Relaxed structures from a DFT study of interstitial F in a stack of amorphous HfO2 between Ti3AlC(001) electrodes

They can include metastable forms and reference structures, such as a clean host or a free molecule. Learned potentials proposed many of the starting structures, and made any amorphous part.

A periodic cell (Al24C16FHf63O126Ti56, net moment 0.1 μB), relaxed in r2SCAN:
286
Lattice="11.7866 0 0 0 11.7866 0 0.6227 -0.4848 26.7096" pbc="T T T"
Al 10.156 2.467 0.027
Al 7.396 11.102 0.01
Al 4.344 2.139 0.072
Al 1.591 10.891 0.067
Al 7.364 5.162 0.224
Al 4.503 8.014 0.164
Ti 11.803 6.678 1.789
Ti 8.888 9.619 1.767
Ti 8.886 0.833 1.92
Ti 2.932 3.7 1.852
Ti 11.791 3.721 1.916
C 10.321 5.208 1.941
Ti 8.925 6.728 1.931
Ti 5.903 0.724 1.952
C 1.49 2.215 1.976
C 7.361 2.237 2.05
C 4.436 5.151 2.024
Ti 2.932 6.581 2.012
C 1.498 8.111 2.036
C 7.415 8.131 1.965
Ti 5.94 9.591 1.994
Ti 11.824 9.613 1.966
C 4.429 11.033 1.995
C 10.333 11.087 1.982
Ti 2.945 0.705 2.058
Ti 5.866 3.653 2.133
Ti 8.826 3.746 2.115
Ti 11.816 0.748 2.2
Ti 5.943 6.628 2.192
Ti 3.012 9.529 2.19
Ti 10.462 5.262 4.041
Al 10.323 8.142 4.017
Ti 7.353 2.086 4.119
Al 4.43 2.198 4.091
Al 10.303 2.262 4.074
Ti 1.537 2.364 4.053
Ti 4.297 5.067 4.103
Al 1.468 5.15 4.067
Al 7.408 5.155 4.096
Ti 1.375 7.958 4.065
Al 4.461 8.102 4.089
Ti 7.467 8.28 4.053
Ti 10.162 11.03 4.064
Al 1.482 11.053 4.095
Ti 4.577 11.096 4.107
Al 7.376 11.076 4.09
Ti 11.727 0.826 6.016
Ti 5.901 6.627 5.992
Ti 8.874 6.689 6.038
Ti 2.973 9.567 6.011
Ti 2.987 0.79 6.088
C 1.479 2.236 6.095
Ti 8.898 3.663 6.121
C 10.324 5.184 6.107
Ti 2.941 6.604 6.147
C 1.471 8.117 6.095
C 7.344 8.122 6.125
Ti 11.723 9.573 6.054
C 10.3 11.093 6.136
C 7.37 2.223 6.186
Ti 5.888 3.661 6.157
C 4.433 5.153 6.192
C 4.403 11.056 6.216
Ti 5.911 0.719 6.331
Ti 8.824 0.754 6.346
Ti 3.006 3.642 6.309
Ti 11.825 3.732 6.274
Ti 11.824 6.625 6.321
Ti 5.873 9.588 6.307
Ti 8.764 9.656 6.292
Al 1.426 11.141 7.81
Al 7.41 5.222 7.941
Al 10.239 8.088 8.016
Al 1.635 5.141 8.085
Al 4.394 7.941 8.093
Ti 1.619 8.484 8.083
Ti 1.482 2.076 8.156
Al 4.403 2.105 8.183
Al 10.346 2.261 8.189
Ti 10.156 5.261 8.185
Ti 7.333 7.912 8.213
Ti 10.382 10.922 8.236
Ti 7.384 2.439 8.26
Ti 4.788 5.09 8.287
Ti 4.179 11.091 8.344
Al 7.29 11.105 8.25
O 3.005 8.143 9.5
O 4.131 1.155 9.866
O 1.633 5.303 9.921
O 10.567 2.564 10
F 0.713 9.055 9.979
O 6.744 11.149 9.986
O 1.267 2.153 10.115
O 10.713 5.31 10.055
Hf 11.976 6.949 10.075
O 7.325 2.4 10.236
O 7.357 8.121 10.248
O 4.176 10.224 10.179
O 10.215 10.74 10.186
Hf 3.338 6.453 10.534
O 4.8 4.909 10.729
Hf 11.371 0.602 10.837
Hf 12.01 3.899 10.845
Hf 9.273 8.932 10.757
Hf 6.585 6.131 10.86
Hf 5.985 1.014 10.987
O 1.48 11.435 11.04
Hf 2.445 9.603 11.075
Hf 5.865 9.55 11.113
O 5.017 7.5 11.255
O 8.278 5.116 11.385
Hf 2.743 1.502 11.467
O 10.765 7.791 11.456
Hf 8.652 3.007 11.718
O 9.675 1.269 11.803
O 0.353 5.737 12.045
O 4.63 2.336 12.104
O 8.148 10.068 12.062
O 2.257 3.499 12.154
O 5.485 11.233 12.227
O 10.506 3.881 12.326
Hf 9.993 5.973 12.46
O 8.575 7.515 12.51
O 7.296 1.161 12.577
O 0.833 1.53 12.599
O 11.064 11.274 12.625
O 3.158 6.163 12.701
O 3.75 9.209 12.686
Hf 4.245 4.192 12.789
O 3.062 0.058 12.9
O 1.187 9.374 12.867
Hf 9.078 -0.185 13.021
O 5.818 5.66 13.042
O 6.18 8.738 12.99
Hf 1.151 7.35 13.052
O 7.564 3.496 13.321
Hf 4.654 7.506 13.52
Hf 1.121 11.325 13.484
Hf 7.914 8.714 13.944
Hf 1.12 3.017 14.049
O 11.124 7.008 14.009
Hf 4.601 10.837 13.993
O 9.601 9.909 14.257
O 9.133 5.477 14.381
Hf 6.835 1.862 14.488
O 3.004 3.95 14.541
O 8.77 1.034 14.593
O 6.872 10.628 14.588
O 5.441 3.504 14.679
Hf 7.064 5.025 14.652
O 4.907 0.966 14.801
O 11.258 2.365 14.78
O 2.182 7.549 14.793
O 6.932 7.207 14.99
O 2.09 1.544 15.089
O 4.659 8.941 15.18
O 2.734 10.702 15.206
O 0.767 4.955 15.26
O 12.012 11.134 15.312
O 4.418 6.437 15.355
Hf 10.695 5.876 15.67
Hf 3.856 2.503 15.819
O 7.975 3.199 15.784
Hf 2.614 5.662 15.902
Hf 9.861 1.966 16.03
Hf 10.636 9.808 15.955
Hf 2.832 8.892 16.151
O 8.625 8.978 16.351
Hf 7.581 10.817 16.444
O 9.587 -0.28 16.549
O 6.855 0.917 16.48
O 10.288 3.978 16.637
O 11.143 7.824 16.644
O 6.631 5.206 16.706
Hf 5.799 7.522 16.698
Hf 1.677 0.098 16.789
O 3.527 4.307 17.023
O 9.203 6.249 17.048
O 6.167 9.658 17.256
O 1.336 9.825 17.266
O 11.546 1.06 17.357
Hf 8.447 4.398 17.437
O 2.03 7.088 17.362
O 2.272 2.079 17.46
O 4.974 2.37 17.613
O 3.664 -0.173 17.665
O 3.955 8.709 17.873
O 8.992 1.926 18.022
O 4.755 6.391 17.987
Hf 9.124 7.986 18.121
O 10.458 9.759 18.145
O 7.145 7.398 18.283
Hf 6.929 1.491 18.374
Hf 5.079 4.42 18.405
Hf 0.482 8.345 18.407
O 7.896 11.42 18.526
Hf 9.933 0.022 18.601
Hf 0.575 2.453 18.711
O 7.03 3.517 18.743
Hf 4.94 10.348 18.724
O 1.657 0.309 19.146
Hf 3.531 1.479 19.065
O 11.828 4.318 19.098
O 8.958 4.979 19.329
Hf 3.333 7.116 19.289
O 10.73 7.258 19.395
O 5.45 0.507 19.503
O 10.892 1.569 19.821
O 3.54 5.191 19.794
O 1.478 7.437 19.907
O 2.046 2.756 20.013
O 8.51 8.572 19.991
O 4.801 2.993 20.108
O 6.098 5.356 20.134
O 0.481 9.702 20.061
Hf 10.687 5.342 20.247
O 6.209 9.592 20.185
Hf 6.747 7.395 20.295
O 3.584 9.999 20.281
O 9.407 -0.366 20.656
Hf 7.667 4.098 20.702
O 4.699 7.633 20.699
O 7.672 1.922 20.781
Hf 1.856 10.998 20.931
O 3.453 0.894 21.128
Hf 9.645 1.539 21.338
Hf 8.035 10.029 21.343
O 9.687 3.692 21.438
O 8.076 6.14 21.434
Hf 4.522 4.796 21.547
Hf 11.616 8.361 21.491
Hf 5.37 1.531 21.583
O 0.834 0.755 21.817
O 11.303 6.247 21.922
Hf 4.836 9.477 21.93
Hf 1.906 2.461 21.984
O 6.169 11.323 22.068
O 6.263 3.503 22.218
O 6.872 8.416 22.264
O 9.814 8.896 22.26
O 3.717 3.159 22.51
O 0.571 3.856 22.594
O 3.044 5.663 22.619
O 1.361 7.729 22.558
O 0.643 10.118 22.604
O 5.661 6.051 22.839
O 3.199 10.574 22.761
O 10.517 1.672 23.101
Hf 7.507 6.626 23.299
O 8.349 10.719 23.27
Hf 1.105 5.841 23.399
O 4.023 8.276 23.357
Hf 10.403 3.821 23.558
O 8.404 4.643 23.645
O 5.115 1.35 23.652
Hf 12.077 0.224 23.771
O 2.152 1.546 23.909
Hf 2.081 9.038 23.9
Hf 6.87 -0.075 24.172
Hf 6.833 3.54 24.282
Hf 4.141 6.452 24.283
Hf 9.654 9.281 24.276
Hf 3.652 -0.002 24.589
O 7.691 1.772 24.592
O 4.973 4.454 24.646
O 11.281 5.315 24.581
O 5.285 10.539 24.572
Hf 3.531 3.012 24.717
O 8.405 7.714 24.689
O 11.331 8.247 24.737
O 10.683 10.933 24.672
O 2.216 4.553 24.849
O 2.181 7.107 24.789
O 1.735 10.901 24.905
O 10.297 3.099 25.363
O 11.922 1.039 25.674
Ti 10.883 4.705 26.531
Al 11.174 7.788 26.511
Ti 1.793 1.546 26.647
Ti 7.851 7.504 26.586
Ti 5.124 10.313 26.606
Ti 11.074 11.013 26.643
Ti 7.916 1.828 26.68
Al 2.061 4.633 26.689
Ti 5.351 4.744 26.67
Ti 2.391 7.661 26.691
